Relaxed surfaces of MnHfTi10B24 (Cmmm)

Miller indices refer to the conventional cell with roughly a = 6.1 Å, b = 10.5 Å, c = 9.7 Å. A slab's termination, or an adsorbate's site, needn't be the most stable one. Unless it was free, the lattice is the bulk crystal's, which may come from another functional.

A (043) slab (120 B, 5 Hf, 5 Mn and 50 Ti atoms, net moment 12.8 μB), relaxed in r2SCAN:
180
Lattice="6.0615 0 0 3.0308 25.0827 0 0 0 23.93" pbc="T T F"
B 3.031 4.087 7.644
B 6.062 4.096 7.634
B 1.471 8.353 7.631
B 4.591 8.353 7.631
B 3.031 12.501 7.645
B 6.062 12.511 7.64
B 3.031 20.866 7.552
B 4.545 25.028 7.635
B 7.578 25.028 7.635
B 4.547 16.664 7.66
B 7.576 16.664 7.66
B 6.062 20.86 7.704
Hf 3.031 6.589 7.782
Ti 1.516 2.43 7.91
Ti 4.546 2.43 7.91
Ti 1.509 10.82 7.911
Ti 4.553 10.82 7.911
Ti 3.031 14.986 7.934
Ti 6.062 14.978 7.932
Ti 4.547 19.152 7.948
Ti 7.576 19.152 7.948
Ti 3.031 23.34 7.904
Ti 6.062 23.344 7.9
Mn 6.062 6.688 8.025
B 4.54 21.501 8.026
B 7.583 21.501 8.026
B 3.031 0.571 8.119
B 6.062 0.578 8.096
B 1.501 4.718 8.145
B 4.561 4.718 8.145
B 3.031 8.964 8.066
B 6.062 8.992 8.131
B 4.546 13.13 8.116
B 7.577 13.13 8.116
B 3.031 17.287 8.141
B 6.062 17.295 8.13
B 3.031 1.697 9.549
B 6.062 1.703 9.543
B 3.031 10.067 9.523
B 6.062 10.092 9.535
B 4.555 22.639 9.529
B 7.568 22.639 9.529
B 1.504 5.865 9.56
B 4.558 5.865 9.56
B 4.546 14.246 9.563
B 7.577 14.246 9.563
B 3.031 18.387 9.579
B 6.062 18.391 9.583
Ti 3.031 4.068 9.938
Ti 1.519 8.26 9.95
Ti 4.542 8.26 9.95
Ti 3.031 12.459 9.943
Hf 3.031 20.795 9.944
Ti 4.549 24.986 9.938
Ti 7.574 24.986 9.938
Ti 6.062 4.07 9.956
Ti 6.062 12.446 9.953
Ti 4.551 16.61 9.971
Ti 7.572 16.61 9.971
Mn 6.062 20.795 9.983
B 1.517 2.255 10.234
B 4.544 2.255 10.234
B 3.031 6.434 10.225
B 1.527 10.646 10.213
B 4.535 10.646 10.213
B 3.031 23.192 10.228
B 6.062 23.165 10.228
B 6.062 6.419 10.274
B 3.031 14.797 10.255
B 6.062 14.799 10.254
B 4.559 18.944 10.277
B 7.564 18.944 10.277
B 1.517 3.353 11.617
B 4.545 3.353 11.617
B 3.031 7.509 11.626
B 6.062 7.494 11.64
B 1.53 11.744 11.62
B 4.531 11.744 11.62
B 3.031 15.89 11.644
B 6.062 15.89 11.641
B 3.031 24.265 11.614
B 6.062 24.266 11.589
B 4.554 20.048 11.668
B 7.569 20.048 11.668
Ti 3.031 1.549 11.949
Ti 6.062 1.559 11.935
Ti 1.518 5.711 11.962
Ti 4.543 5.711 11.962
Mn 3.031 9.9 11.965
Hf 6.062 9.9 11.965
Ti 4.543 14.088 11.968
Ti 7.58 14.088 11.968
Ti 6.062 18.24 11.995
Ti 3.031 18.25 11.981
Ti 4.546 22.441 11.965
Ti 7.577 22.441 11.965
B 3.031 3.909 12.286
B 6.062 3.909 12.289
B 1.53 8.055 12.31
B 4.531 8.055 12.31
B 3.031 12.291 12.304
B 6.062 12.305 12.29
B 4.545 16.447 12.313
B 7.578 16.447 12.313
B 3.031 20.616 12.341
B 6.062 20.618 12.316
B 4.538 24.834 12.262
B 7.585 24.834 12.262
B 1.503 0.856 13.653
B 4.559 0.856 13.653
B 3.031 5.002 13.675
B 6.062 5 13.676
B 1.527 9.154 13.717
B 4.535 9.154 13.717
B 3.031 13.366 13.705
B 6.062 13.38 13.656
B 4.544 17.545 13.696
B 7.579 17.545 13.696
B 3.031 21.717 13.702
B 6.062 21.69 13.702
Mn 3.031 24.088 13.947
Ti 1.51 3.189 13.959
Ti 4.551 3.189 13.959
Ti 3.031 7.341 13.987
Ti 6.062 7.353 13.977
Ti 1.519 11.54 13.98
Ti 4.542 11.54 13.98
Ti 3.031 15.731 13.992
Ti 6.062 15.73 13.974
Ti 4.543 19.896 13.992
Ti 7.58 19.896 13.992
Hf 6.062 24.088 13.986
B 6.062 1.408 14.347
B 3.031 1.413 14.352
B 1.516 5.553 14.367
B 4.546 5.553 14.367
B 3.031 9.732 14.407
B 6.062 9.707 14.395
B 4.558 13.934 14.37
B 7.565 13.934 14.37
B 3.031 18.103 14.381
B 6.062 18.096 14.387
B 4.538 22.243 14.401
B 7.585 22.243 14.401
B 3.031 2.512 15.789
B 6.062 2.505 15.8
B 1.516 6.669 15.814
B 4.546 6.669 15.814
B 6.062 10.807 15.799
B 4.561 15.082 15.785
B 7.562 15.082 15.785
B 3.031 19.228 15.811
B 6.062 19.222 15.834
B 3.031 10.836 15.864
Mn 6.062 13.111 15.905
B 4.552 23.381 15.904
B 7.571 23.381 15.904
Ti 1.515 0.647 15.982
Ti 4.547 0.647 15.982
Ti 3.031 4.814 15.996
Ti 6.062 4.822 15.998
Ti 1.509 8.98 16.019
Ti 4.553 8.98 16.019
Ti 4.546 17.369 16.02
Ti 7.577 17.369 16.02
Ti 3.031 21.538 16.03
Ti 6.062 21.542 16.026
Hf 3.031 13.21 16.148
B 3.031 24.023 16.226
B 1.515 3.135 16.271
B 4.547 3.135 16.271
B 3.031 7.299 16.285
B 6.062 7.288 16.29
B 1.471 11.446 16.299
B 4.591 11.446 16.299
B 3.031 15.712 16.286
B 6.062 15.703 16.296
B 4.547 19.855 16.295
B 7.576 19.855 16.295
B 6.062 24.016 16.378

A (223) slab (120 B, 5 Hf, 5 Mn and 50 Ti atoms, net moment 12.6 μB), relaxed in r2SCAN:
180
Lattice="6.0643 0 0 3.0238 25.0782 0 0 0 23.9265" pbc="T T F"
B 1.548 2.624 7.596
B 3.054 15.032 7.588
B 4.547 19.335 7.617
B 7.58 19.355 7.628
B 3.03 23.51 7.609
B 6.063 23.497 7.607
B 4.526 2.635 7.655
B 6.066 6.744 7.674
B 3.034 6.751 7.668
B 1.519 10.911 7.661
B 4.549 10.912 7.658
B 6.046 15.036 7.681
Hf 7.586 16.813 7.788
Ti 1.528 0.117 7.889
Ti 4.547 0.119 7.888
Ti 1.518 8.427 7.946
Ti 4.551 8.427 7.947
Ti 3.034 12.594 7.919
Ti 6.065 12.586 7.916
Ti 4.547 16.776 7.937
Ti 3.03 21.016 7.893
Ti 6.064 21.027 7.889
B 6.063 1.997 8.039
Ti 6.063 4.323 7.953
B 7.591 14.42 8.047
B 3.042 1.955 8.085
Mn 3.045 4.268 8.051
B 3.034 10.28 8.124
B 6.066 10.285 8.142
B 4.54 14.431 8.084
B 3.043 18.711 8.106
B 6.051 18.71 8.098
B 4.545 22.877 8.075
B 7.58 22.878 8.08
B 1.524 6.14 8.171
B 4.543 6.134 8.167
B 3.049 0.819 9.528
B 6.058 0.826 9.505
B 4.546 13.325 9.528
B 7.583 13.34 9.534
B 3.037 17.565 9.544
B 6.058 17.585 9.549
B 4.547 21.745 9.52
B 7.58 21.747 9.522
B 4.545 5.032 9.607
B 1.525 5.053 9.608
B 3.034 9.172 9.576
B 6.066 9.177 9.58
Ti 3.032 15.178 9.943
Ti 4.552 19.368 9.928
Ti 7.576 19.369 9.923
Ti 3.03 23.534 9.906
Ti 6.063 23.546 9.912
Hf 1.519 2.645 9.961
Ti 4.553 2.648 9.981
Ti 3.036 6.821 9.999
Ti 6.065 6.821 9.984
Ti 1.515 10.971 9.966
Ti 4.553 10.972 9.968
Mn 6.068 15.173 9.953
B 1.524 0.248 10.202
B 4.554 0.277 10.206
B 3.019 12.788 10.226
B 6.078 12.78 10.224
B 4.549 17.013 10.236
B 7.577 17.009 10.226
B 3.03 21.188 10.208
B 6.064 21.187 10.207
B 3.046 4.496 10.327
B 6.055 4.486 10.285
B 1.517 8.628 10.273
B 4.551 8.627 10.272
B 3.022 11.689 11.63
B 6.08 11.688 11.627
B 4.545 15.944 11.623
B 7.582 15.924 11.614
B 3.032 20.091 11.595
B 6.064 20.092 11.594
B 4.545 24.258 11.59
B 7.58 24.253 11.57
B 3.047 3.387 11.692
B 6.058 3.39 11.687
B 1.518 7.539 11.662
B 4.552 7.538 11.661
Ti 3.031 17.731 11.938
Ti 6.066 17.74 11.95
Ti 4.547 21.891 11.915
Ti 7.581 21.892 11.918
Ti 3.038 0.998 11.963
Mn 6.07 0.998 11.963
Ti 1.518 5.182 12.009
Ti 4.552 5.183 12.012
Ti 3.033 9.334 11.977
Ti 6.069 9.343 11.988
Hf 4.55 13.537 11.963
Ti 7.582 13.537 11.963
B 3.041 23.684 12.24
B 6.052 23.687 12.234
B 4.555 2.816 12.336
B 3.035 6.982 12.333
B 6.068 6.982 12.331
B 1.517 11.15 12.312
B 4.555 11.13 12.303
B 3.019 15.386 12.3
B 6.078 15.385 12.296
B 4.547 19.536 12.266
B 7.581 19.535 12.264
B 1.519 2.821 12.357
B 3.044 22.588 13.641
B 6.053 22.578 13.6
B 1.521 1.719 13.72
B 4.552 1.748 13.724
B 3.035 5.887 13.719
B 6.069 5.886 13.718
B 1.522 10.065 13.701
B 4.55 10.061 13.691
B 3.021 14.294 13.702
B 6.08 14.286 13.701
B 4.548 18.447 13.654
B 7.582 18.446 13.654
Ti 3.034 20.253 13.943
Ti 6.064 20.253 13.928
Ti 4.546 24.426 13.945
Ti 3.036 3.528 14.014
Ti 6.069 3.54 14.02
Ti 1.523 7.705 14.003
Ti 4.548 7.706 13.999
Mn 3.031 11.901 13.974
Ti 6.068 11.896 13.984
Ti 4.547 16.102 13.958
Ti 7.584 16.103 13.961
Hf 7.581 24.429 13.966
B 3.033 17.897 14.346
B 4.554 22.042 14.319
B 7.574 22.021 14.318
B 3.026 1.177 14.398
B 6.082 1.17 14.421
B 1.52 5.327 14.405
B 4.552 5.329 14.407
B 3.041 9.489 14.377
B 6.062 9.509 14.382
B 4.554 13.749 14.398
B 7.581 13.734 14.392
B 6.065 17.902 14.351
B 3.033 0.041 15.842
B 1.52 4.196 15.846
B 3.048 8.364 15.829
B 6.056 8.363 15.82
B 4.559 12.643 15.842
B 3.033 16.789 15.784
B 6.065 16.794 15.803
B 4.556 20.94 15.76
B 7.575 20.934 15.755
B 0.013 -0.001 15.888
B 4.554 4.197 15.852
B 7.572 12.654 15.88
Mn 6.054 22.806 15.876
Ti 1.528 1.877 16.039
Ti 4.547 1.879 16.037
Ti 3.035 6.047 16.038
Ti 6.069 6.058 16.033
Ti 4.553 10.298 15.989
Ti 3.034 14.488 16.01
Ti 6.065 14.48 16.008
Ti 4.549 18.647 15.979
Ti 7.582 18.647 15.981
Ti 3.037 22.751 15.974
Hf 1.514 10.261 16.138
B 3.053 12.038 16.245
B 3.037 3.577 16.32
B 6.069 3.564 16.318
B 1.52 7.719 16.299
B 4.552 7.739 16.31
B 6.045 12.042 16.338
B 4.55 16.162 16.269
B 7.58 16.162 16.266
B 3.033 20.33 16.253
B 6.065 20.323 16.259
B 4.573 24.439 16.271
B 7.552 24.45 16.331

A (001) slab (48 B, 2 Hf, 2 Mn and 20 Ti atoms, net moment 4.5 μB), relaxed in r2SCAN with the first 36 atoms held:
72
Lattice="6.0615 0 0 3.0308 5.2526 0 0 0 32.8613" pbc="T T F"
B 1.516 0.876 12.379
B 4.545 0.876 12.379
B 3.031 1.751 12.379
B 6.062 1.752 12.379
B 3.031 3.501 12.379
B 6.062 3.502 12.379
B 4.547 4.377 12.379
B 7.576 4.377 12.379
Ti 0 0 13.973
Ti 3.031 0 13.992
Ti 1.515 2.626 13.99
Ti 4.546 2.626 13.99
B 1.506 0.883 15.587
B 4.556 0.883 15.587
B 3.031 1.765 15.588
B 6.062 1.752 15.604
B 3.031 3.501 15.604
B 6.062 3.488 15.588
B 4.537 4.37 15.587
B 7.586 4.37 15.587
Mn 0 0 17.257
Hf 3.031 0 17.257
Ti 1.515 2.626 17.257
Ti 4.546 2.626 17.257
B 1.506 0.883 18.928
B 4.556 0.883 18.928
B 3.031 1.765 18.927
B 6.062 1.752 18.911
B 3.031 3.501 18.911
B 6.062 3.488 18.927
B 4.537 4.37 18.928
B 7.586 4.37 18.928
Ti 0 0 20.541
Ti 3.031 0 20.523
Ti 1.515 2.626 20.525
Ti 4.546 2.626 20.525
Hf 3.031 0 7.449
Ti 1.515 2.626 7.62
Ti 4.546 2.626 7.62
Mn 0 0 7.651
B 1.516 0.88 9.148
B 4.546 0.88 9.148
B 3.031 1.753 9.149
B 6.062 3.5 9.149
B 4.547 4.373 9.148
B 7.576 4.373 9.148
B 6.062 1.757 9.15
B 3.031 3.496 9.15
Ti 0 0 10.782
Ti 3.031 0 10.762
Ti 1.515 2.626 10.767
Ti 4.546 2.626 10.767
B 1.516 0.876 22.144
B 4.545 0.876 22.144
B 3.031 1.751 22.147
B 6.062 1.752 22.142
B 3.031 3.501 22.142
B 6.062 3.502 22.147
B 4.547 4.377 22.144
B 7.576 4.377 22.144
Ti 0 0 23.801
Ti 3.031 0 23.795
Ti 1.515 2.626 23.797
Ti 4.546 2.626 23.797
B 1.517 0.876 25.292
B 4.545 0.876 25.292
B 3.031 1.751 25.296
B 6.062 1.752 25.291
B 3.031 3.501 25.291
B 6.062 3.502 25.296
B 4.547 4.377 25.292
B 7.576 4.377 25.292

A (011) slab (72 B, 3 Hf, 3 Mn and 30 Ti atoms, net moment 8.5 μB), relaxed in r2SCAN with the first 42 atoms held:
108
Lattice="6.0615 0 0 0 14.3377 0 0 0 25.6863" pbc="T T F"
Ti 1.515 5.773 11.037
Ti 4.546 5.773 11.037
B 1.506 8.188 10.999
B 4.556 8.188 10.999
B 1.525 3.358 11.075
B 4.537 3.358 11.075
Ti 0 1.626 11.642
B 0 13.583 11.633
B 3.031 13.583 11.632
Ti 3.031 1.614 11.656
B 0 4.005 11.674
B 3.031 4.007 11.654
B 1.506 9.481 12.201
B 4.556 9.481 12.201
Ti 1.515 11.845 12.218
Ti 4.546 11.845 12.218
B 1.514 14.225 12.228
B 4.547 14.225 12.228
B 0 5.288 12.843
B 3.031 5.268 12.847
Mn 0 7.697 12.824
Hf 3.031 7.697 12.824
B 0 10.106 12.805
B 3.031 10.126 12.802
B 1.514 1.17 13.42
B 4.547 1.17 13.42
Ti 1.515 3.549 13.431
Ti 4.546 3.549 13.431
B 1.506 5.913 13.448
B 4.556 5.913 13.448
B 0 1.811 14.016
B 3.031 1.812 14.016
B 0 11.389 13.975
B 3.031 11.388 13.995
Ti 0 13.768 14.006
Ti 3.031 13.781 13.993
B 1.506 7.207 14.649
B 4.556 7.207 14.649
Ti 1.515 9.622 14.612
Ti 4.546 9.622 14.612
B 1.525 12.036 14.574
B 4.537 12.036 14.574
B 1.516 13.685 7.7
B 4.545 13.685 7.7
B 0 0.036 8.14
B 3.031 0.036 8.148
Ti 0 12.13 8.077
Ti 3.031 12.128 8.091
B 0 9.632 8.19
B 3.031 9.645 8.18
B 1.515 10.322 8.576
B 4.546 10.322 8.576
B 1.561 5.546 8.748
B 4.501 5.546 8.748
Ti 1.521 8.012 8.683
Ti 4.54 8.012 8.683
B 0 6.209 9.1
B 3.031 6.25 9.146
B 0 1.405 9.239
B 3.031 1.438 9.232
Hf 0 3.815 9.176
Mn 3.031 3.926 9.386
B 1.535 2.079 9.822
B 4.526 2.079 9.822
B 1.516 11.642 9.831
B 4.546 11.642 9.831
Ti 1.518 14.061 9.893
Ti 4.544 14.061 9.893
B 0 7.511 10.391
B 3.031 7.535 10.394
B 0 12.29 10.433
B 3.031 12.29 10.433
Ti 0 9.928 10.453
Ti 3.031 9.921 10.466
B 0 3.101 15.22
B 3.031 3.1 15.221
Ti 0 5.46 15.194
Ti 3.031 5.466 15.183
B 0 7.877 15.263
B 3.031 7.852 15.26
Ti 1.523 1.358 15.756
Ti 4.538 1.358 15.756
B 1.516 3.746 15.826
B 4.546 3.746 15.826
B 1.531 13.321 15.797
B 4.53 13.321 15.797
Mn 3.031 11.488 16.335
B 0 13.995 16.369
B 3.031 13.97 16.407
B 3.031 9.133 16.505
Hf 0 11.552 16.465
B 0 9.161 16.578
B 1.556 9.807 16.918
B 4.506 9.807 16.918
Ti 1.522 7.371 16.968
Ti 4.54 7.371 16.968
B 1.516 5.058 17.096
B 4.546 5.058 17.096
Ti 0 3.272 17.539
Ti 3.031 3.27 17.533
B 0 5.749 17.468
B 3.031 5.736 17.482
B 0 0.974 17.643
B 3.031 0.962 17.659
B 1.519 1.627 18.055
B 4.542 1.627 18.055
Ti 1.474 13.637 18.067
Ti 4.588 13.637 18.067

A (112) slab (72 B, 3 Hf, 3 Mn and 30 Ti atoms, net moment 9.7 μB), relaxed in r2SCAN with the first 42 atoms held:
108
Lattice="6.0643 0 0 -0.0056 14.3341 0 0 0 25.686" pbc="T T F"
B 0.012 4.226 11.038
B 3.021 4.229 11.038
Mn 0 6.642 11.074
Ti 3.032 6.642 11.074
B 3.043 9.055 11.11
B 6.052 9.058 11.11
B 1.517 8.412 11.71
B 4.547 8.409 11.689
Ti 1.515 10.788 11.679
Ti 4.547 10.789 11.681
B 1.513 13.167 11.67
B 4.547 13.168 11.67
Ti 3.035 0.561 12.242
B 0.014 2.937 12.238
B 3.023 2.937 12.236
Ti 0.003 0.572 12.254
B -0.002 12.527 12.265
B 3.03 12.526 12.266
B 1.517 2.312 12.84
B 4.552 2.291 12.836
Ti 1.517 4.719 12.861
Hf 4.55 4.719 12.861
B 1.518 7.126 12.881
B 4.547 7.147 12.885
B 0.012 6.501 13.486
B 3.021 6.501 13.483
Ti 0 8.877 13.48
Ti 3.032 8.866 13.467
B -0.001 11.246 13.456
B 3.031 11.245 13.456
B 1.518 1.026 14.011
B 4.553 1.029 14.033
Ti 1.515 12.984 14.042
Ti 4.547 12.983 14.041
B 1.516 10.605 14.052
B 4.547 10.604 14.052
B 3.047 0.38 14.612
B 6.056 0.383 14.612
Ti 0.003 2.796 14.648
Mn 3.035 2.796 14.648
B 0.014 5.209 14.684
B 3.023 5.212 14.684
Ti 6.058 10.671 7.612
B -0.006 12.982 7.626
B 3.029 13.016 7.63
Mn 3.027 10.719 7.692
B 1.51 12.335 8.049
B 4.544 12.333 8.047
Ti 1.521 0.289 8.145
Ti 4.547 0.288 8.147
B 1.519 2.765 8.218
B 4.548 2.764 8.215
B 0.001 2.075 8.601
B 3.034 2.072 8.587
Ti 0.001 4.378 8.714
Ti 3.034 4.387 8.719
B 3.054 6.807 8.744
B 6.046 6.813 8.811
B 1.525 6.151 9.096
B 4.542 6.164 9.138
Hf 1.521 8.557 9.215
Ti 4.551 8.54 9.311
B 1.509 11.018 9.31
B 4.548 10.992 9.3
B 0.002 0.766 9.858
B 3.034 0.764 9.859
B 3.041 10.347 9.913
B 6.052 10.338 9.879
Ti -0.005 12.716 9.922
Ti 3.03 12.715 9.937
B 1.518 4.878 10.426
B 4.546 4.868 10.416
B 1.517 0.121 10.466
B 4.552 0.121 10.466
Ti 1.515 2.483 10.503
Ti 4.553 2.483 10.507
Ti 1.519 6.949 15.22
Ti 4.547 6.948 15.216
B 1.516 4.553 15.291
B 4.554 4.565 15.301
B 1.516 9.313 15.252
B 4.548 9.313 15.253
Ti -0.001 11.079 15.788
Ti 3.032 11.073 15.788
B -0.001 8.665 15.855
B 3.033 8.668 15.856
B 3.045 13.441 15.88
B 6.048 13.433 15.872
Ti 4.557 0.917 16.364
B 1.517 12.761 16.434
B 4.546 12.79 16.447
Hf 1.511 0.87 16.498
B 1.508 3.275 16.613
B 4.559 3.266 16.574
B 3.053 2.606 16.882
B 6.045 2.597 16.975
Ti 0.001 5.042 17.001
Ti 3.034 5.05 17.007
B 0 7.355 17.119
B 3.033 7.351 17.099
B 1.516 6.664 17.496
B 4.55 6.664 17.499
B 1.516 11.396 17.536
B 4.548 11.396 17.534
Ti 1.515 9.154 17.599
Ti 4.549 9.155 17.597
B -0.001 10.71 17.98
B 3.032 10.712 17.983

A (203) slab (120 B, 5 Hf, 5 Mn and 50 Ti atoms, net moment 13.7 μB), relaxed in r2SCAN with the first 72 atoms held:
180
Lattice="10.5053 0 0 -5.2526 13.3371 0 0 0 25.0447" pbc="T T F"
B -3.501 11.541 10.845
B 3.501 11.541 10.845
B -1.765 11.552 10.834
B 1.765 11.552 10.834
Ti 2.626 0.417 10.853
Ti 7.879 0.417 10.853
B 1.751 2.629 10.863
B 3.501 2.629 10.863
B 7.004 2.629 10.863
B 8.755 2.629 10.863
Ti 2.626 4.841 10.873
Ti 7.879 4.841 10.873
B 3.488 7.043 10.893
B 7.017 7.043 10.893
B -1.752 7.055 10.882
B 1.752 7.055 10.882
Ti -2.626 9.298 10.863
Ti 2.626 9.298 10.863
B -4.37 12.58 11.935
B -0.883 12.593 11.948
B 0.883 12.593 11.948
B 4.37 12.58 11.935
Ti 0 1.449 11.963
Ti 5.253 1.462 11.95
B -0.876 3.662 11.971
B 0.876 3.662 11.971
B 4.377 3.663 11.973
B 6.128 3.663 11.973
Ti 0 5.862 11.993
Ti 5.253 5.875 11.981
B -0.883 8.069 11.995
B 0.883 8.069 11.995
B 4.37 8.082 12.009
B 6.135 8.082 12.009
Hf 0 10.331 11.972
Mn 5.253 10.331 11.972
B 1.765 0.281 13.051
B 3.501 0.27 13.062
B 7.005 0.27 13.062
B 8.741 0.281 13.051
Ti 2.626 2.483 13.07
Ti 7.879 2.483 13.07
B -1.752 4.695 13.081
B 1.752 4.695 13.081
B 3.502 4.695 13.081
B 7.003 4.695 13.081
Ti -2.626 6.907 13.091
Ti 2.626 6.907 13.091
B -3.501 9.121 13.099
B -1.765 9.109 13.11
B 1.765 9.109 13.11
B 3.501 9.121 13.099
Ti -2.626 11.364 13.081
Ti 2.626 11.364 13.081
B 0.883 1.322 14.166
B 4.37 1.309 14.152
B 6.135 1.309 14.152
B 9.622 1.322 14.166
Ti 0 3.529 14.168
Ti 5.253 3.515 14.18
B -0.876 5.729 14.19
B 0.876 5.729 14.19
B 4.377 5.728 14.189
B 6.128 5.728 14.189
Ti 0 7.942 14.198
Ti 5.253 7.928 14.211
B -0.883 10.148 14.227
B 0.883 10.148 14.227
B 4.37 10.135 14.213
B 6.135 10.135 14.213
Mn 0 12.397 14.189
Hf 5.253 12.397 14.189
Hf 0 6.164 7.513
Ti 0 1.733 7.638
Ti 5.253 1.759 7.637
B 4.436 8.361 7.585
B 6.069 8.361 7.585
Ti 5.253 10.644 7.615
Ti 0 10.67 7.626
B -0.825 12.788 7.649
B 0.825 12.788 7.649
B -0.83 3.844 7.674
B 0.83 3.844 7.674
B 4.43 3.894 7.656
B 6.076 3.894 7.656
Mn 5.253 6.222 7.723
B -0.827 8.37 7.714
B 0.827 8.37 7.714
B -4.429 12.78 7.658
B 4.429 12.78 7.658
B -3.492 9.469 8.534
B -1.763 9.487 8.548
B 1.763 9.487 8.548
B 3.492 9.469 8.534
B 1.75 0.565 8.571
B 3.507 0.572 8.566
B 6.998 0.572 8.566
B 8.756 0.565 8.571
Ti 2.635 2.79 8.639
Ti 7.87 2.79 8.639
B -1.762 4.987 8.586
B 1.762 4.987 8.586
B 3.514 4.996 8.595
B 6.991 4.996 8.595
Ti -2.62 11.704 8.628
Ti 2.62 11.704 8.628
Ti -2.626 7.241 8.655
Ti 2.626 7.241 8.655
B -0.883 10.498 9.729
B 0.883 10.498 9.729
B 4.364 10.506 9.737
B 6.142 10.506 9.737
B 0.878 1.583 9.758
B 4.374 1.587 9.754
B 6.131 1.587 9.754
B 9.627 1.583 9.758
Ti 0 3.815 9.825
Ti 5.253 3.809 9.839
B -0.876 6.012 9.774
B 0.876 6.012 9.774
B 4.364 5.986 9.798
B 6.141 5.986 9.798
Mn 0 8.254 9.834
Hf 5.253 8.272 9.815
Ti 0 12.729 9.811
Ti 5.253 12.728 9.81
Ti 2.626 0.094 15.224
Ti 7.879 0.094 15.224
Ti 2.622 4.545 15.223
Ti 7.883 4.545 15.223
Ti -2.628 8.97 15.244
Ti 2.628 8.97 15.244
B 1.738 2.346 15.271
B 3.488 2.349 15.274
B 7.017 2.349 15.274
B 8.768 2.346 15.271
B -1.747 6.772 15.297
B 1.747 6.772 15.297
B 3.503 6.772 15.296
B 7.003 6.772 15.296
B -3.482 11.195 15.311
B -1.742 11.211 15.319
B 1.742 11.211 15.319
B 3.482 11.195 15.311
Mn 0 1.107 16.369
B -0.871 3.36 16.445
B 0.871 3.36 16.445
Ti 0 5.556 16.411
Ti 5.253 5.568 16.41
Ti 5.253 9.997 16.425
Hf 5.253 1.116 16.488
B 4.356 3.377 16.468
B 6.149 3.377 16.468
B -0.879 7.791 16.484
B 0.879 7.791 16.484
B 4.373 7.783 16.49
B 6.132 7.783 16.49
Ti 0 9.989 16.451
B -4.377 12.204 16.491
B 4.377 12.204 16.491
B -0.892 12.216 16.558
B 0.892 12.216 16.558
B 1.729 0.018 17.376
B 3.371 0.014 17.443
B 7.134 0.014 17.443
B 8.776 0.018 17.376
Ti 2.574 2.174 17.394
Ti 7.932 2.174 17.394
B 1.79 4.471 17.39
B 3.435 4.471 17.393
B 7.07 4.471 17.393
B 8.716 4.471 17.39
Ti 2.622 6.612 17.413
Ti 7.883 6.612 17.413
B -3.454 8.895 17.414
B -1.807 8.909 17.406
B 1.807 8.909 17.406
B 3.454 8.895 17.414
Ti -2.647 11.045 17.426
Ti 2.647 11.045 17.426

A (001) slab (96 B, 4 Hf, 4 Mn and 40 Ti atoms, net moment 11.4 μB), relaxed in r2SCAN:
144
Lattice="6.0615 0 0 0 10.5053 0 0 0 34.5149" pbc="T T F"
Hf 3.031 0.008 7.542
Mn 0 0.062 7.749
Ti 1.489 2.589 7.685
Ti 4.573 2.589 7.685
B 0 3.544 9.133
B 3.031 3.54 9.107
B 1.516 4.394 9.135
B 4.545 4.394 9.135
B 0 8.726 9.14
B 3.031 8.723 9.121
B 1.508 9.593 9.137
B 4.553 9.593 9.137
B 1.517 0.868 9.205
B 4.544 0.868 9.205
B 0 1.775 9.216
B 3.031 1.76 9.169
B 1.518 6.133 9.191
B 4.544 6.133 9.191
B 0 6.993 9.2
B 3.031 6.984 9.179
Ti 1.512 2.633 10.785
Ti 4.549 2.633 10.785
Ti 0 5.263 10.756
Ti 3.031 5.253 10.757
Ti 1.515 7.872 10.75
Ti 4.546 7.872 10.75
Ti 0 10.501 10.79
Ti 3.031 10.502 10.78
B 1.516 0.876 12.386
B 4.545 0.876 12.386
B 3.031 1.75 12.384
B 0 1.751 12.39
B 0 3.505 12.378
B 3.031 3.506 12.381
B 1.515 4.381 12.37
B 4.546 4.381 12.37
B 1.515 6.129 12.37
B 4.546 6.129 12.37
B 0 7.002 12.369
B 3.031 7.003 12.373
B 0 8.752 12.372
B 3.031 8.752 12.37
B 1.516 9.628 12.379
B 4.545 9.628 12.379
Ti 3.031 0 13.995
Ti 1.516 2.627 13.994
Ti 4.546 2.627 13.994
Ti 0 5.257 13.992
Ti 3.031 5.255 13.976
Ti 1.516 7.877 13.989
Ti 4.546 7.877 13.989
Ti 0 10.503 13.982
B 1.506 0.883 15.588
B 4.555 0.883 15.588
B 0 1.752 15.606
B 3.031 1.765 15.591
B 0 3.488 15.591
B 3.031 3.501 15.605
B 1.525 4.37 15.585
B 4.537 4.37 15.585
B 1.525 6.136 15.586
B 4.537 6.136 15.586
B 0 7.017 15.589
B 3.031 7.004 15.603
B 3.031 8.741 15.588
B 0 8.754 15.603
B 1.506 9.622 15.588
B 4.555 9.622 15.588
Mn 0 -0.001 17.258
Hf 3.031 0 17.258
Ti 1.515 2.626 17.258
Ti 4.546 2.626 17.258
Hf 0 5.253 17.256
Mn 3.031 5.252 17.257
Ti 1.516 7.878 17.257
Ti 4.546 7.878 17.257
B 1.506 0.883 18.929
B 4.555 0.883 18.929
B 0 1.752 18.912
B 3.031 1.765 18.926
B 0 3.488 18.927
B 3.031 3.501 18.912
B 1.524 4.37 18.927
B 4.537 4.37 18.927
B 1.524 6.135 18.927
B 4.537 6.135 18.927
B 0 7.018 18.924
B 3.031 7.005 18.909
B 3.031 8.741 18.924
B 0 8.754 18.91
B 1.506 9.622 18.93
B 4.555 9.622 18.93
Ti 0 0.002 20.539
Ti 3.031 0.004 20.523
Ti 1.515 2.624 20.526
Ti 4.547 2.624 20.526
Ti 3.031 5.25 20.533
Ti 0 5.252 20.52
Ti 1.515 7.88 20.521
Ti 4.546 7.88 20.521
B 1.515 0.877 22.145
B 4.546 0.877 22.145
B 3.031 1.75 22.146
B 0 1.75 22.142
B 0 3.499 22.145
B 3.031 3.499 22.143
B 1.514 4.375 22.136
B 4.547 4.375 22.136
B 1.515 6.129 22.129
B 4.547 6.129 22.129
B 0 7.002 22.131
B 3.031 7.003 22.125
B 0 8.758 22.134
B 3.031 8.757 22.137
B 1.516 9.634 22.145
B 4.546 9.634 22.145
Ti 0 5.249 23.735
Ti 3.031 5.248 23.725
Ti 1.519 7.885 23.73
Ti 4.543 7.885 23.73
Ti 0 0 23.758
Ti 3.031 0.01 23.759
Ti 1.515 2.619 23.764
Ti 4.546 2.619 23.764
B 1.513 0.881 25.324
B 4.548 0.881 25.324
B 0 1.732 25.336
B 3.031 1.74 25.315
B 1.513 6.12 25.31
B 4.548 6.12 25.31
B 0 7.013 25.346
B 3.031 7.028 25.299
B 0 3.471 25.394
B 3.031 3.473 25.375
B 1.522 4.34 25.378
B 4.539 4.34 25.378
B 0 8.793 25.408
B 3.031 8.796 25.381
B 1.514 9.647 25.38
B 4.547 9.647 25.38
Mn 3.031 5.315 26.766
Ti 1.542 7.841 26.83
Ti 4.519 7.841 26.83
Hf 0 5.261 26.973
